Relaxed structures from a DFT study of Mo on W's site beside an adatom of H in free-standing monolayer 2H-WSe2

They can include metastable forms and reference structures, such as a clean host or a free molecule. Learned potentials proposed many of the starting structures, and made any amorphous part.

A slab (HMoSe72W35, charge +2, net moment 1 μB), relaxed in r2SCAN+rVV10:
109
Lattice="19.7951 0 0 -9.8975 17.143 0 0 0 19" pbc="T T F"
Se -0.001 1.905 7.818
Se 3.296 1.902 7.784
Se 6.597 1.904 7.765
Se 9.895 1.907 7.757
Se 13.2 1.908 7.761
Se 16.503 1.899 7.779
Se -1.648 4.765 7.771
Se 1.652 4.762 7.77
Se 4.948 4.759 7.764
Se 8.25 4.764 7.759
Se 11.547 4.76 7.757
Se 14.843 4.76 7.764
Se -3.3 7.617 7.757
Se -0.002 7.619 7.762
Se 3.302 7.619 7.76
Se 6.601 7.615 7.758
Se 9.895 7.619 7.758
Se 13.197 7.62 7.757
Se -4.951 10.475 7.758
Se -1.648 10.477 7.758
Se 1.651 10.473 7.757
Se 4.947 10.474 7.758
Se 8.252 10.477 7.761
Se 11.545 10.474 7.765
Se -6.595 13.333 7.77
Se -3.299 13.331 7.763
Se -0.002 13.333 7.757
Se 3.3 13.334 7.758
Se 6.598 13.328 7.769
Se 9.896 13.34 7.78
Se -8.246 16.189 7.818
Se -4.947 16.191 7.769
Se -1.647 16.193 7.759
Se 1.649 16.189 7.757
Se 4.944 16.191 7.77
Se 8.251 16.192 7.814
W 9.901 0.002 9.425
W 13.186 0.005 9.429
W 4.955 2.86 9.439
W 8.248 2.86 9.427
W 11.546 2.856 9.426
W 14.848 2.856 9.436
W 0.005 5.72 9.436
W 3.303 5.719 9.432
W 6.599 5.711 9.428
W 9.902 5.715 9.426
W 13.191 5.717 9.426
W 16.49 5.718 9.43
W -4.947 8.571 9.425
W -1.654 8.574 9.426
W 1.65 8.57 9.426
W 4.954 8.571 9.426
W 8.247 8.572 9.427
W 11.546 8.564 9.427
W -6.596 11.423 9.431
W -3.3 11.422 9.426
W 0.004 11.429 9.424
W 3.296 11.43 9.425
W 6.597 11.416 9.43
W 9.898 11.427 9.437
W -4.941 14.285 9.435
W -1.648 14.288 9.426
W 1.648 14.282 9.425
W 4.944 14.28 9.433
W -3.294 17.141 9.432
Mo 0.002 0 9.508
W 3.321 -0.001 9.455
W 1.658 2.874 9.456
W 18.133 2.874 9.454
W 8.237 14.272 9.452
W 11.556 14.264 9.454
W 6.581 17.14 9.452
Se 3.316 1.914 11.118
Se 6.608 1.905 11.099
Se 9.896 1.906 11.094
Se 13.19 1.908 11.098
Se 16.481 1.91 11.118
Se -0.003 2.021 11.14
Se -1.658 4.793 11.108
Se 1.66 4.79 11.112
Se 4.954 4.768 11.101
Se 8.252 4.764 11.094
Se 11.546 4.76 11.094
Se 14.838 4.767 11.096
Se -3.301 7.623 11.096
Se -0.002 7.629 11.096
Se 3.304 7.627 11.095
Se 6.601 7.616 11.094
Se 9.895 7.617 11.095
Se 13.198 7.619 11.094
Se -4.947 10.47 11.096
Se -1.646 10.478 11.093
Se 1.65 10.475 11.093
Se 4.943 10.471 11.094
Se 8.247 10.469 11.099
Se 11.549 10.465 11.097
Se -6.575 13.311 11.109
Se -3.29 13.326 11.095
Se -0.001 13.332 11.093
Se 3.292 13.33 11.096
Se 6.578 13.308 11.106
Se 9.895 13.316 11.117
Se -8.149 16.13 11.138
Se 8.153 16.136 11.136
Se -4.918 16.183 11.112
Se -1.64 16.191 11.095
Se 1.644 16.187 11.094
Se 4.917 16.184 11.104
H 0.021 0.021 11.243

A slab (HMoSe72W35, charge +1), relaxed in r2SCAN+rVV10:
109
Lattice="19.7951 0 0 -9.8975 17.143 0 0 0 19" pbc="T T F"
Se 0.001 1.908 7.821
Se 3.295 1.901 7.785
Se 6.597 1.907 7.763
Se 9.898 1.906 7.755
Se 13.199 1.907 7.762
Se 16.502 1.901 7.785
Se -1.651 4.76 7.774
Se 1.651 4.76 7.775
Se 4.95 4.758 7.763
Se 8.249 4.762 7.755
Se 11.547 4.762 7.754
Se 14.845 4.758 7.762
Se -3.3 7.618 7.756
Se 0 7.615 7.76
Se 3.301 7.617 7.756
Se 6.601 7.617 7.754
Se 9.898 7.618 7.753
Se 13.195 7.618 7.754
Se -4.949 10.475 7.754
Se -1.649 10.474 7.753
Se 1.65 10.474 7.753
Se 4.95 10.475 7.753
Se 8.252 10.478 7.759
Se 11.545 10.477 7.759
Se -6.596 13.332 7.768
Se -3.299 13.333 7.758
Se 0 13.333 7.752
Se 3.3 13.334 7.756
Se 6.598 13.333 7.768
Se 9.899 13.342 7.778
Se -8.251 16.195 7.817
Se -4.946 16.191 7.77
Se -1.649 16.192 7.756
Se 1.649 16.192 7.755
Se 4.947 16.191 7.769
Se 8.25 16.195 7.817
W 6.606 0.001 9.428
W 9.898 0.001 9.421
W 13.189 0.001 9.427
W 4.952 2.858 9.437
W 8.25 2.859 9.423
W 11.545 2.859 9.422
W 14.843 2.859 9.436
W 0 5.72 9.436
W 3.307 5.72 9.43
W 6.602 5.714 9.423
W 9.898 5.715 9.42
W 13.194 5.715 9.423
W 16.488 5.72 9.429
W -1.651 8.572 9.422
W 1.651 8.572 9.422
W 4.951 8.571 9.42
W 8.25 8.57 9.421
W 11.546 8.57 9.421
W 14.844 8.571 9.42
W -3.298 11.426 9.42
W 0.001 11.428 9.418
W 3.3 11.426 9.42
W 6.597 11.422 9.425
W 9.898 11.428 9.431
W 13.199 11.421 9.426
W -8.238 14.269 9.45
W -4.942 14.282 9.431
W -1.647 14.285 9.421
W 1.648 14.285 9.42
W 4.943 14.283 9.43
W 8.24 14.27 9.449
Mo -0.001 0.008 9.506
W 3.319 -0.002 9.453
W 1.663 2.871 9.459
W 18.134 2.872 9.459
W 6.579 17.141 9.452
Se 3.321 1.909 11.118
Se 6.61 1.907 11.095
Se 9.898 1.905 11.088
Se 13.186 1.907 11.094
Se 16.476 1.91 11.117
Se -1.664 4.797 11.108
Se 1.664 4.796 11.109
Se 4.959 4.769 11.096
Se 8.252 4.764 11.088
Se 11.544 4.764 11.088
Se 14.837 4.77 11.095
Se -3.303 7.628 11.09
Se 0 7.631 11.092
Se 3.304 7.628 11.09
Se 6.601 7.62 11.087
Se 9.898 7.617 11.087
Se 13.195 7.62 11.087
Se -4.944 10.471 11.089
Se -1.648 10.477 11.086
Se 1.649 10.477 11.085
Se 4.945 10.471 11.088
Se 8.247 10.468 11.091
Se 11.549 10.468 11.091
Se -6.577 13.31 11.102
Se -3.289 13.327 11.09
Se 0.001 13.331 11.085
Se 3.29 13.327 11.089
Se 6.578 13.311 11.101
Se 9.898 13.317 11.111
Se -8.168 16.14 11.127
Se 8.168 16.139 11.127
Se -4.919 16.183 11.105
Se -1.641 16.188 11.089
Se 1.642 16.188 11.089
Se 4.918 16.182 11.104
H 0.001 0.265 11.248
Se 0.001 2.055 11.168

A slab (HMoSe72W35, charge +1), relaxed in r2SCAN+rVV10:
109
Lattice="19.7951 0 0 -9.8975 17.143 0 0 0 19" pbc="T T F"
Se 6.599 1.906 7.75
Se 8.249 4.761 7.749
Se 9.897 7.618 7.75
Se -4.948 10.475 7.749
Se -1.647 10.475 7.749
Se -3.297 13.333 7.749
Se -0.001 1.903 7.784
Se 3.296 1.905 7.761
Se 9.901 1.906 7.755
Se 13.204 1.901 7.774
Se 16.503 1.895 7.813
Se -1.645 4.761 7.768
Se 1.652 4.761 7.759
Se 4.951 4.761 7.751
Se 11.548 4.759 7.755
Se 14.848 4.759 7.765
Se -3.297 7.617 7.754
Se 0.003 7.618 7.752
Se 3.303 7.618 7.751
Se 6.6 7.618 7.751
Se 13.197 7.617 7.751
Se 1.653 10.475 7.752
Se 4.953 10.475 7.759
Se 8.247 10.476 7.759
Se 11.546 10.476 7.753
Se -6.599 13.335 7.757
Se 0.004 13.334 7.754
Se 3.303 13.331 7.768
Se 6.598 13.335 7.782
Se 9.894 13.337 7.774
Se -8.249 16.194 7.775
Se -4.946 16.191 7.752
Se -1.647 16.191 7.75
Se 1.653 16.191 7.765
Se 4.955 16.19 7.811
Se 8.249 16.188 7.817
W 3.31 -0.002 9.426
W 6.602 0.002 9.416
W 9.893 0.002 9.422
W 13.181 0.003 9.448
W 1.652 2.862 9.434
W 4.952 2.858 9.419
W 8.248 2.858 9.417
W 11.546 2.858 9.428
W 14.837 2.868 9.447
W -3.298 5.719 9.428
W 0.007 5.72 9.425
W 3.305 5.715 9.419
W 6.601 5.713 9.416
W 9.897 5.714 9.417
W 13.194 5.717 9.422
W -4.948 8.572 9.416
W -1.647 8.572 9.417
W 1.653 8.57 9.417
W 4.952 8.567 9.419
W 8.249 8.568 9.419
W 11.547 8.569 9.416
W -6.596 11.426 9.418
W -3.297 11.428 9.414
W 0.001 11.427 9.417
W 3.299 11.421 9.425
W 6.599 11.422 9.434
W 9.9 11.42 9.426
W -8.239 14.286 9.433
W -4.944 14.285 9.418
W -1.649 14.286 9.416
W 1.647 14.282 9.428
Mo 0.016 0.006 9.46
W -1.632 2.871 9.451
W 4.943 14.267 9.452
W 8.248 14.268 9.458
W 6.606 17.134 9.498
Se 0.021 1.924 11.117
Se 3.311 1.907 11.091
Se 6.601 1.905 11.083
Se 9.89 1.907 11.088
Se 13.181 1.915 11.11
Se 16.496 1.997 11.124
Se -1.639 4.791 11.101
Se 1.66 4.774 11.092
Se 4.954 4.763 11.084
Se 8.248 4.762 11.083
Se 11.542 4.768 11.088
Se 14.839 4.787 11.098
Se -3.298 7.629 11.086
Se 0.004 7.627 11.086
Se 3.302 7.618 11.085
Se 6.601 7.614 11.084
Se 9.899 7.616 11.083
Se 13.196 7.624 11.084
Se -4.945 10.476 11.082
Se -1.649 10.477 11.082
Se 1.646 10.47 11.086
Se 4.946 10.463 11.092
Se 8.253 10.463 11.092
Se 11.554 10.468 11.086
Se -6.585 13.326 11.089
Se -3.296 13.33 11.082
Se -0.007 13.328 11.086
Se 3.28 13.31 11.102
Se 6.592 13.307 11.118
Se 9.921 13.307 11.104
Se 4.863 16.144 11.127
Se -8.209 16.185 11.104
Se -4.935 16.187 11.087
Se -1.653 16.189 11.084
Se 1.622 16.185 11.099
Se 8.38 16.113 11.164
H 6.811 17.006 11.251

A slab (HMoSe72W35, charge +1), relaxed in r2SCAN+rVV10:
109
Lattice="19.7951 0 0 -9.8975 17.143 0 0 0 19" pbc="T T F"
Se 0.01 1.914 7.175
Se 3.3 1.905 7.178
Se 6.599 1.906 7.164
Se 9.896 1.906 7.163
Se 13.195 1.906 7.174
Se 16.491 1.914 7.17
Se -1.648 4.761 7.175
Se 1.654 4.767 7.168
Se 4.951 4.761 7.164
Se 8.248 4.761 7.163
Se 11.546 4.761 7.163
Se 14.843 4.764 7.167
Se -3.299 7.618 7.164
Se 0.001 7.619 7.164
Se 3.3 7.618 7.164
Se 6.6 7.616 7.163
Se 9.897 7.617 7.163
Se 13.196 7.618 7.164
Se -4.949 10.475 7.164
Se -1.65 10.476 7.164
Se 1.65 10.475 7.163
Se 4.947 10.47 7.166
Se 8.249 10.473 7.174
Se 11.548 10.471 7.167
Se -6.598 13.334 7.176
Se -3.299 13.333 7.164
Se 0 13.333 7.163
Se 3.299 13.333 7.173
Se 6.59 13.318 7.167
Se 9.904 13.323 7.17
Se -8.234 16.193 7.176
Se -4.942 16.191 7.167
Se -1.649 16.191 7.164
Se 1.644 16.192 7.166
Se 4.932 16.19 7.167
Se 8.245 16.188 7.25
W 6.603 0.003 8.832
W 9.895 0.003 8.831
W 16.424 0.036 8.848
W -1.644 2.853 8.843
W 1.65 2.872 8.842
W 4.954 2.86 8.834
W 8.248 2.857 8.83
W 11.542 2.86 8.832
W 14.846 2.866 8.839
W 0.006 5.719 8.834
W 3.305 5.716 8.832
W 6.599 5.713 8.83
W 9.898 5.713 8.829
W 13.193 5.714 8.831
W 16.491 5.717 8.834
W -4.948 8.571 8.83
W -1.649 8.57 8.83
W 1.65 8.572 8.83
W 4.951 8.567 8.831
W 8.249 8.564 8.832
W 11.546 8.567 8.831
W -3.299 11.428 8.83
W 0.001 11.428 8.829
W 3.299 11.422 8.833
W 6.59 11.42 8.839
W 9.906 11.422 8.839
W 13.197 11.422 8.834
W 8.243 14.204 8.847
W -8.248 14.291 8.843
W -4.941 14.287 8.834
W -1.649 14.285 8.83
W 1.644 14.288 8.833
W 4.951 14.286 8.84
W -6.586 17.135 8.842
W 3.288 17.139 8.839
Mo 0.066 0.037 8.859
Se 8.245 16.188 10.356
Se 0.016 1.94 10.519
Se 3.309 1.91 10.501
Se 6.603 1.906 10.499
Se 9.894 1.906 10.498
Se 13.187 1.91 10.5
Se 16.485 1.932 10.517
Se -1.649 4.772 10.498
Se 1.657 4.778 10.504
Se 4.953 4.764 10.499
Se 8.249 4.761 10.496
Se 11.544 4.764 10.498
Se 14.84 4.773 10.502
Se -3.299 7.622 10.497
Se 0 7.624 10.498
Se 3.3 7.62 10.497
Se 6.599 7.614 10.498
Se 9.898 7.614 10.498
Se 13.197 7.618 10.496
Se -4.945 10.474 10.498
Se -1.649 10.476 10.494
Se 1.647 10.474 10.497
Se 4.941 10.463 10.502
Se 8.248 10.463 10.5
Se 11.554 10.464 10.502
Se -6.589 13.328 10.498
Se -3.295 13.33 10.498
Se -0.003 13.331 10.497
Se 3.291 13.328 10.497
Se 6.576 13.305 10.518
Se 9.916 13.309 10.517
Se -8.209 16.186 10.519
Se -4.931 16.188 10.504
Se -1.648 16.189 10.497
Se 1.635 16.189 10.502
Se 4.914 16.184 10.518
H 8.203 16.163 11.837

A slab (HMoSe72W35, net moment 1 μB), relaxed in r2SCAN+rVV10:
109
Lattice="19.7951 0 0 -9.8975 17.143 0 0 0 19" pbc="T T F"
Se -0.002 1.932 7.23
Se 3.3 1.904 7.245
Se 6.604 1.904 7.248
Se 1.651 4.774 7.247
Se 4.952 4.765 7.248
Se -8.224 16.174 7.23
Se -4.937 16.184 7.247
Se 9.903 1.905 7.259
Se 13.202 1.904 7.272
Se 16.495 1.885 7.294
Se -1.655 4.759 7.269
Se 8.253 4.764 7.256
Se 11.551 4.762 7.265
Se 14.848 4.755 7.274
Se -3.301 7.617 7.266
Se -0.003 7.621 7.258
Se 3.3 7.624 7.254
Se 6.602 7.622 7.259
Se 9.9 7.621 7.265
Se 13.197 7.618 7.269
Se -4.951 10.474 7.266
Se -1.65 10.475 7.261
Se 1.651 10.478 7.261
Se 4.95 10.479 7.264
Se 8.251 10.48 7.272
Se 11.543 10.48 7.274
Se -6.603 13.328 7.268
Se -3.298 13.329 7.258
Se 0.004 13.332 7.261
Se 3.306 13.336 7.27
Se 6.606 13.34 7.292
Se 9.881 13.341 7.294
Se -1.644 16.188 7.254
Se 1.654 16.189 7.264
Se 4.959 16.192 7.292
Se 8.242 16.186 7.318
Mo 0.052 0.029 8.864
W 6.602 0 8.915
W 9.897 -0.001 8.924
W 13.187 0.002 8.937
W -1.647 2.853 8.937
W 1.648 2.868 8.906
W 4.952 2.858 8.909
W 8.249 2.857 8.919
W 11.547 2.857 8.931
W 14.846 2.854 8.946
W -3.299 5.716 8.935
W 0.003 5.716 8.922
W 3.302 5.716 8.915
W 6.599 5.713 8.919
W 9.898 5.714 8.927
W 13.197 5.713 8.934
W -4.948 8.571 8.933
W -1.649 8.571 8.927
W 1.65 8.571 8.922
W 4.948 8.57 8.923
W 8.249 8.57 8.931
W 11.547 8.571 8.934
W -6.596 11.426 8.935
W -3.299 11.427 8.927
W 0 11.428 8.925
W 3.299 11.427 8.93
W 6.596 11.418 8.937
W 9.895 11.429 8.946
W -8.25 14.289 8.936
W -4.944 14.286 8.922
W -1.649 14.285 8.922
W 1.649 14.284 8.93
W 4.943 14.282 8.95
W -6.589 17.135 8.906
W 8.238 14.284 8.983
W 6.593 17.134 8.983
Se 0.014 1.9 10.574
Se 3.299 1.904 10.566
Se 6.596 1.905 10.579
Se 9.892 1.904 10.589
Se 13.188 1.907 10.605
Se 16.5 1.92 10.618
Se -1.642 4.765 10.594
Se 1.655 4.762 10.581
Se 4.948 4.758 10.579
Se 8.245 4.759 10.586
Se 11.544 4.762 10.596
Se 14.846 4.766 10.602
Se -3.296 7.621 10.598
Se 0.003 7.618 10.589
Se 3.299 7.615 10.585
Se 6.596 7.613 10.589
Se 9.896 7.615 10.596
Se 13.197 7.619 10.598
Se -4.944 10.476 10.598
Se -1.648 10.476 10.592
Se 1.647 10.472 10.591
Se 4.941 10.465 10.596
Se 8.246 10.466 10.604
Se 11.552 10.473 10.602
Se -6.59 13.337 10.594
Se -3.298 13.335 10.589
Se -0.004 13.332 10.591
Se 3.287 13.326 10.604
Se 6.58 13.304 10.615
Se 9.914 13.328 10.618
Se -8.244 16.203 10.573
Se -4.945 16.194 10.581
Se -1.653 16.191 10.585
Se 1.637 16.188 10.596
Se 4.915 16.188 10.615
Se 8.174 16.147 10.753
H 7.163 15.562 11.77

A slab (HMoSe72W35, net moment 1 μB), relaxed in r2SCAN+rVV10:
109
Lattice="19.7951 0 0 -9.8975 17.143 0 0 0 19" pbc="T T F"
Se 9.892 1.905 7.243
Se 13.194 1.906 7.238
Se 16.499 1.924 7.225
Se 11.544 4.766 7.243
Se 14.846 4.77 7.241
Se 13.196 7.623 7.249
Se -1.653 16.188 7.25
Se 1.641 16.186 7.242
Se 4.928 16.179 7.223
Se 0.004 1.887 7.287
Se 3.292 1.902 7.268
Se 6.593 1.905 7.254
Se -1.643 4.758 7.261
Se 1.648 4.757 7.268
Se 4.945 4.761 7.26
Se 8.244 4.764 7.251
Se -3.296 7.62 7.252
Se 0.003 7.618 7.26
Se 3.3 7.619 7.263
Se 6.597 7.621 7.259
Se 9.895 7.623 7.253
Se -4.949 10.478 7.255
Se -1.647 10.475 7.255
Se 1.653 10.475 7.26
Se 4.954 10.479 7.267
Se 8.247 10.481 7.266
Se 11.546 10.48 7.258
Se -6.602 13.335 7.265
Se -3.3 13.332 7.255
Se 0.001 13.33 7.253
Se 3.307 13.331 7.261
Se 6.614 13.338 7.284
Se 9.89 13.346 7.289
Se -8.258 16.192 7.289
Se -4.95 16.188 7.259
Se 8.256 16.185 7.303
W 6.601 -0.001 8.919
W 9.896 0 8.91
W 16.454 0.017 8.858
W 1.647 2.856 8.94
W 4.948 2.856 8.925
W 8.247 2.857 8.914
W 11.544 2.859 8.904
W 14.846 2.863 8.9
W 18.146 2.851 8.927
W 0 5.716 8.928
W 3.3 5.714 8.928
W 6.598 5.714 8.921
W 9.897 5.714 8.913
W 13.196 5.715 8.909
W 16.493 5.715 8.915
W -4.948 8.571 8.916
W -1.649 8.571 8.921
W 1.65 8.572 8.926
W 4.95 8.571 8.928
W 8.248 8.571 8.925
W 11.548 8.571 8.918
W -6.596 11.427 8.925
W -3.297 11.427 8.92
W 0.001 11.428 8.921
W 3.299 11.428 8.928
W 6.601 11.428 8.938
W 9.901 11.421 8.931
W -8.238 14.284 8.945
W -4.945 14.283 8.925
W -1.648 14.285 8.917
W 1.649 14.288 8.916
W 4.954 14.292 8.927
W -6.588 17.139 8.932
W 3.292 17.141 8.901
W 8.251 14.291 8.977
Mo 9.899 17.133 8.98
Se -0.005 1.923 10.61
Se 3.305 1.904 10.597
Se 6.604 1.904 10.584
Se 9.9 1.906 10.575
Se 13.196 1.906 10.563
Se 16.485 1.89 10.565
Se -1.657 4.762 10.586
Se 1.65 4.768 10.596
Se 4.952 4.761 10.59
Se 8.251 4.76 10.581
Se 11.548 4.759 10.574
Se 14.842 4.758 10.575
Se -3.301 7.617 10.582
Se -0.002 7.621 10.591
Se 3.299 7.619 10.592
Se 6.6 7.616 10.589
Se 9.901 7.614 10.583
Se 13.198 7.614 10.579
Se -4.944 10.471 10.585
Se -1.649 10.476 10.586
Se 1.648 10.478 10.591
Se 4.945 10.473 10.596
Se 8.251 10.468 10.598
Se 11.555 10.467 10.59
Se -6.584 13.325 10.599
Se -3.292 13.331 10.586
Se 0.002 13.335 10.583
Se 3.297 13.34 10.586
Se 6.581 13.327 10.612
Se 9.914 13.311 10.607
Se -8.216 16.187 10.608
Se -4.934 16.187 10.592
Se -1.644 16.191 10.58
Se 1.65 16.196 10.576
Se 4.952 16.206 10.57
Se 8.32 16.146 10.741
H 9.349 15.557 11.777

A slab (HMoSe72W35, net moment 1 μB), relaxed in r2SCAN+rVV10:
109
Lattice="19.7951 0 0 -9.8975 17.143 0 0 0 19" pbc="T T F"
Se 3.279 1.917 7.734
Se 6.591 1.907 7.703
Se 9.898 1.905 7.694
Se 13.205 1.907 7.703
Se 16.517 1.917 7.733
Se -1.644 4.748 7.728
Se 1.645 4.748 7.728
Se 4.945 4.754 7.702
Se 8.246 4.758 7.69
Se 11.549 4.758 7.689
Se 14.851 4.754 7.702
Se -3.296 7.613 7.688
Se 0.001 7.608 7.7
Se 3.297 7.613 7.689
Se 6.597 7.612 7.681
Se 9.898 7.613 7.678
Se 13.199 7.612 7.681
Se -4.943 10.471 7.675
Se -1.647 10.473 7.682
Se 1.648 10.473 7.682
Se 4.944 10.471 7.675
Se 8.246 10.471 7.67
Se 11.549 10.471 7.67
Se -6.585 13.325 7.672
Se -3.295 13.335 7.681
Se 0 13.335 7.684
Se 3.295 13.335 7.681
Se 6.586 13.325 7.672
Se 9.898 13.334 7.673
Se -8.215 16.179 7.674
Se -4.946 16.2 7.7
Se -1.648 16.194 7.691
Se 1.649 16.194 7.69
Se 4.947 16.2 7.699
Se 8.216 16.179 7.674
Se 0.001 1.903 7.792
W 9.898 5.714 9.35
W -4.949 8.572 9.345
W 4.95 8.572 9.346
W 8.249 8.57 9.34
W 11.547 8.57 9.34
W -6.595 11.422 9.337
W -3.297 11.428 9.344
W 0 11.429 9.347
W 3.298 11.428 9.344
W 6.596 11.422 9.337
W 9.898 11.424 9.333
W -8.232 14.274 9.336
W -4.944 14.28 9.348
W 4.945 14.28 9.348
W 8.233 14.274 9.336
Mo 9.898 17.063 9.315
W 3.306 0.001 9.377
W 9.898 -0.001 9.358
W 16.49 0.001 9.377
W -1.659 2.877 9.432
W 1.66 2.877 9.432
W 4.949 2.859 9.38
W 8.249 2.858 9.36
W 11.547 2.858 9.36
W 14.847 2.859 9.379
W -3.306 5.724 9.367
W 0 5.722 9.386
W 3.307 5.724 9.368
W 6.601 5.715 9.356
W 13.195 5.715 9.355
W -1.65 8.575 9.354
W 1.651 8.575 9.354
W -1.648 14.285 9.351
W 1.649 14.286 9.35
W -3.292 17.141 9.363
W 3.293 17.141 9.363
Se 6.609 1.902 11.032
Se 9.898 1.904 11.023
Se 13.187 1.902 11.031
Se 4.96 4.772 11.034
Se 8.252 4.766 11.02
Se 11.544 4.766 11.02
Se 14.836 4.772 11.033
Se -3.306 7.637 11.021
Se 0 7.641 11.03
Se 3.307 7.637 11.022
Se 6.603 7.626 11.012
Se 9.898 7.623 11.008
Se 13.193 7.626 11.011
Se -4.95 10.477 11.007
Se -1.65 10.482 11.014
Se 1.651 10.482 11.014
Se 4.95 10.477 11.008
Se 8.25 10.475 11.002
Se 11.546 10.475 11.001
Se -6.594 13.319 11.007
Se -3.297 13.328 11.013
Se 0 13.331 11.014
Se 3.298 13.328 11.013
Se 6.594 13.319 11.007
Se 9.898 13.326 10.993
Se -8.223 16.155 11.016
Se -4.935 16.177 11.025
Se -1.644 16.184 11.024
Se 1.645 16.184 11.024
Se 4.936 16.177 11.025
Se 8.224 16.155 11.016
Se 3.32 1.896 11.061
Se 16.476 1.896 11.06
Se -1.674 4.817 11.061
Se 1.674 4.817 11.061
H 0.001 0.711 11.195
Se 0 2.239 11.33

A slab (HMoSe72W35, net moment 1 μB), relaxed in r2SCAN+rVV10:
109
Lattice="19.7951 0 0 -9.8975 17.143 0 0 0 19" pbc="T T F"
Se 3.297 1.906 7.788
Se 6.596 1.908 7.77
Se 9.898 1.909 7.758
Se 13.199 1.908 7.769
Se 16.498 1.906 7.788
Se -1.648 4.765 7.78
Se 1.649 4.764 7.78
Se 4.949 4.762 7.77
Se 8.248 4.764 7.759
Se 11.547 4.764 7.758
Se 14.846 4.762 7.769
Se -3.3 7.622 7.759
Se 0 7.624 7.76
Se 3.3 7.622 7.759
Se 6.6 7.621 7.758
Se 9.898 7.621 7.758
Se 13.195 7.621 7.758
Se -4.948 10.478 7.759
Se -1.649 10.479 7.755
Se 1.65 10.479 7.755
Se 4.949 10.479 7.759
Se 8.25 10.48 7.769
Se 11.545 10.48 7.769
Se -6.597 13.337 7.779
Se -3.297 13.335 7.761
Se 0 13.336 7.755
Se 3.298 13.335 7.761
Se 6.598 13.337 7.779
Se 9.898 13.338 7.787
Se -4.949 16.193 7.78
Se -1.649 16.194 7.759
Se 1.65 16.194 7.76
Se 4.95 16.192 7.78
Se 0 1.898 7.853
Se -8.256 16.197 7.852
Se 8.258 16.199 7.853
W 6.609 0.001 9.432
W 9.898 0.004 9.423
W 13.187 0.001 9.432
W 4.95 2.86 9.442
W 8.252 2.862 9.426
W 11.543 2.862 9.426
W 14.845 2.861 9.441
W -3.303 5.727 9.432
W 0 5.733 9.438
W 3.303 5.727 9.432
W 6.603 5.719 9.426
W 9.898 5.717 9.423
W 13.192 5.719 9.425
W -4.95 8.573 9.422
W -1.649 8.578 9.423
W 1.65 8.578 9.423
W 4.95 8.573 9.423
W 8.248 8.569 9.425
W 11.547 8.569 9.425
W -6.591 11.423 9.432
W -3.295 11.429 9.423
W 0 11.431 9.42
W 3.296 11.43 9.423
W 6.592 11.424 9.432
W 9.898 11.429 9.441
W -4.935 14.28 9.438
W -1.646 14.286 9.423
W 1.646 14.286 9.423
W 4.936 14.281 9.439
W 3.337 0.017 9.468
W 16.457 0.019 9.468
W 1.681 2.885 9.468
W 18.112 2.887 9.467
W 8.243 14.246 9.467
W 11.554 14.245 9.467
Mo 0.004 0.005 9.562
Se 3.323 1.921 11.131
Se 6.612 1.909 11.096
Se 9.898 1.908 11.09
Se 13.184 1.91 11.096
Se 16.471 1.922 11.131
Se -1.66 4.806 11.112
Se 1.66 4.805 11.112
Se 4.957 4.775 11.096
Se 8.251 4.766 11.09
Se 11.544 4.766 11.09
Se 14.838 4.775 11.095
Se -3.301 7.633 11.09
Se 0 7.641 11.094
Se 3.301 7.633 11.091
Se 6.599 7.622 11.09
Se 9.898 7.618 11.09
Se 13.197 7.622 11.089
Se -4.94 10.472 11.09
Se -1.647 10.481 11.087
Se 1.647 10.481 11.087
Se 4.941 10.472 11.091
Se 8.243 10.466 11.095
Se 11.552 10.466 11.095
Se -6.568 13.306 11.112
Se -3.283 13.327 11.094
Se 0 13.333 11.087
Se 3.284 13.327 11.094
Se 6.57 13.308 11.112
Se 9.898 13.307 11.131
Se 8.134 16.127 11.148
Se -4.909 16.182 11.112
Se -1.639 16.189 11.091
Se 1.64 16.19 11.091
Se 4.91 16.182 11.112
H 0.018 0.015 11.245
Se -0.002 2.047 11.151
Se -8.129 16.122 11.15
